Relaxed surfaces of Sc3AlH (Pm-3m)

Miller indices refer to the conventional cell with roughly a = 4.4 Å. A slab's termination, or an adsorbate's site, needn't be the most stable one. Unless it was free, the lattice is the bulk crystal's, which may come from another functional.

A (100) slab (3 Al, 3 H and 9 Sc atoms, net moment 7.4 μB), relaxed in r2SCAN with the first 5 atoms held:
15
Lattice="4.4367 0 0 0 4.4367 0 0 0 25.9918" pbc="T T F"
Al 0 0 11.887
Sc 2.218 2.218 11.887
Sc 2.218 0 14.105
Sc 0 2.218 14.105
H 2.218 2.218 14.105
Sc 2.218 2.218 7.37
Al 0 0 7.675
Sc 2.218 0 9.63
Sc 0 2.218 9.63
H 2.218 2.218 9.6
Sc 2.218 2.218 16.335
Al 0 0 16.358
Sc 2.218 0 18.472
Sc 0 2.218 18.472
H 2.218 2.218 18.458

A (111) slab (8 Al, 8 H and 24 Sc atoms, net moment 20.7 μB), relaxed in r2SCAN:
40
Lattice="6.2745 0 0 0 10.8677 0 0 0 25.1462" pbc="T T F"
H 0 0 7.744
Sc 1.536 0.884 8.747
Sc 4.739 0.884 8.747
Sc 0 9.095 8.75
Sc 3.137 3.651 8.751
Sc 1.594 6.326 8.755
Sc 4.681 6.326 8.755
Al 0 3.627 8.874
Al 3.137 9.051 8.886
H 3.137 1.807 10.003
H 0 7.249 10.01
Al 0 0.001 11.261
Sc 3.137 0.01 11.271
Sc 1.579 2.709 11.269
Sc 4.696 2.709 11.269
Sc 0 5.448 11.274
Al 3.137 5.433 11.253
Sc 1.556 8.146 11.276
Sc 4.718 8.146 11.276
H 0 3.623 12.57
H 3.137 9.056 12.576
Sc 0 1.801 13.875
Al 3.137 1.81 13.885
Sc 1.581 4.533 13.87
Sc 4.694 4.533 13.87
Al 0 7.246 13.893
Sc 3.137 7.231 13.872
Sc 1.559 9.97 13.877
Sc 4.716 9.97 13.877
H 0 0.004 15.143
H 3.137 5.43 15.136
Al 0 3.628 16.26
Al 3.137 9.052 16.272
Sc 1.601 0.927 16.4
Sc 4.673 0.927 16.4
Sc 3.137 3.584 16.396
Sc 1.544 6.353 16.391
Sc 4.731 6.353 16.391
Sc 0 9.028 16.395
H 3.137 1.812 17.402

A (110) slab (4 Al, 4 H and 12 Sc atoms, net moment 10.2 μB), relaxed in r2SCAN:
20
Lattice="4.4367 0 0 0 6.2745 0 0 0 27.4489" pbc="T T F"
Sc 2.218 2.097 7.741
Sc 0 0.004 8.942
H 2.218 0.143 9.027
Al 0 3.027 9.247
Sc 2.218 4.602 10.442
Sc 2.218 1.418 10.669
Al 0 6.174 12.108
Sc 0 3.057 12.223
H 2.218 3.05 12.169
Sc 2.218 4.664 13.639
Sc 2.218 1.527 13.81
Sc 0 6.195 15.226
Al 0 3.037 15.34
H 2.218 6.188 15.28
Sc 2.218 4.555 16.78
Sc 2.218 1.465 17.007
Al 0 6.164 18.202
H 2.218 3.28 18.422
Sc 0 3.142 18.507
Sc 2.218 5.234 19.708

A (211) slab (6 Al, 6 H and 18 Sc atoms, net moment 14.2 μB), relaxed in r2SCAN with the first 10 atoms held:
30
Lattice="6.2745 0 0 0 7.6846 0 0 0 24.862" pbc="T T F"
Sc 1.569 2.562 11.073
Sc 4.706 2.562 11.073
H 0 1.281 11.978
Al 0 5.123 11.978
Sc 3.137 5.123 11.978
Sc 1.569 0 12.884
Sc 4.706 0 12.884
Sc 0 2.562 13.789
Al 3.137 2.562 13.789
H 3.137 6.404 13.789
Sc 1.566 0.111 7.591
Sc 4.708 0.111 7.591
Sc 3.137 2.597 8.299
Al 0 2.514 8.479
H 0 6.485 8.455
Sc 1.544 5.144 9.295
Sc 4.731 5.144 9.295
Al 3.137 0.023 10.14
H 3.137 3.845 10.19
Sc 0 7.64 10.202
Sc 1.551 5.116 14.687
Sc 4.723 5.116 14.687
Al 0 0.046 15.487
H 0 3.882 15.608
Sc 3.137 7.654 15.697
Sc 1.595 2.576 16.501
Sc 4.679 2.576 16.501
H 3.137 1.408 17.126
Al 3.137 4.997 17.107
Sc 0 5.394 17.311
